Relaxed structures: Ag2CdSiTe4

In Ag2CdSiTe4, every Si atom was replaced by Ge or Sn. Each began in the structure of Ag2CdSiTe4, and the atoms and the lattice relaxed within its symmetry.

Ag2CdSiTe4 (I-42m), relaxed in PBEsol (our DFT code):
{"group": "I-42m", "cell": {"a": 6.26, "c": 12.462}, "sites": [["Ag", "4d", 0, 0.5, 0.25], ["Cd", "2a", 0, 0, 0], ["Si", "2b", 0, 0, 0.5], ["Te", "8i", 0.2289, 0.2289, 0.6232]]}

Ag2CdSiTe4 (I-42m), relaxed in vdW-DF3-opt2 (Quantum ESPRESSO):
{"group": "I-42m", "cell": {"a": 6.301, "c": 12.585}, "sites": [["Ag", "4d", 0, 0.5, 0.25], ["Cd", "2a", 0, 0, 0], ["Si", "2b", 0, 0, 0.5], ["Te", "8i", 0.2288, 0.2288, 0.6227]]}

Ag2CdSiTe4 (I-42m), relaxed in LDA (CP2K):
{"group": "I-42m", "cell": {"a": 6.225, "c": 12.436}, "sites": [["Ag", "4d", 0, 0.5, 0.25], ["Cd", "2a", 0, 0, 0], ["Si", "2b", 0, 0, 0.5], ["Te", "8i", 0.2293, 0.2293, 0.6232]]}

Ag2CdGeTe4 (I-42m), relaxed in LDA (CP2K):
{"group": "I-42m", "cell": {"a": 6.277, "c": 12.493}, "sites": [["Ag", "4d", 0, 0.5, 0.25], ["Cd", "2a", 0, 0, 0], ["Ge", "2b", 0, 0, 0.5], ["Te", "8i", 0.2353, 0.2353, 0.6261]]}

Ag2CdSnTe4 (I-42m), relaxed in vdW-DF3-opt2 (Quantum ESPRESSO):
{"group": "I-42m", "cell": {"a": 6.448, "c": 12.908}, "sites": [["Ag", "4d", 0, 0.5, 0.25], ["Cd", "2a", 0, 0, 0], ["Sn", "2b", 0, 0, 0.5], ["Te", "8i", 0.247, 0.247, 0.63]]}

Ag2CdSnTe4 (I-42m), relaxed in LDA (CP2K):
{"group": "I-42m", "cell": {"a": 6.364, "c": 12.747}, "sites": [["Ag", "4d", 0, 0.5, 0.25], ["Cd", "2a", 0, 0, 0], ["Sn", "2b", 0, 0, 0.5], ["Te", "8i", 0.2467, 0.2467, 0.6303]]}

Ag2CdGeTe4 (I-42m), held on the lattice of Ag2CdSiTe4, relaxed in r2SCAN (our DFT code):
{"group": "I-42m", "cell": {"a": 6.307, "c": 12.697}, "sites": [["Ag", "4d", 0, 0.5, 0.25], ["Cd", "2a", 0, 0, 0], ["Ge", "2b", 0, 0, 0.5], ["Te", "8i", 0.2334, 0.2334, 0.6242]]}

Ag2CdGeTe4 (I-42m), held on the lattice of Ag2CdSiTe4, relaxed in PBEsol (our DFT code):
{"group": "I-42m", "cell": {"a": 6.26, "c": 12.462}, "sites": [["Ag", "4d", 0, 0.5, 0.25], ["Cd", "2a", 0, 0, 0], ["Ge", "2b", 0, 0, 0.5], ["Te", "8i", 0.2357, 0.2357, 0.6263]]}

Ag2CdGeTe4 (I-42m), held on the lattice of Ag2CdSiTe4, relaxed in LDA (CP2K):
{"group": "I-42m", "cell": {"a": 6.225, "c": 12.436}, "sites": [["Ag", "4d", 0, 0.5, 0.25], ["Cd", "2a", 0, 0, 0], ["Ge", "2b", 0, 0, 0.5], ["Te", "8i", 0.2355, 0.2355, 0.626]]}
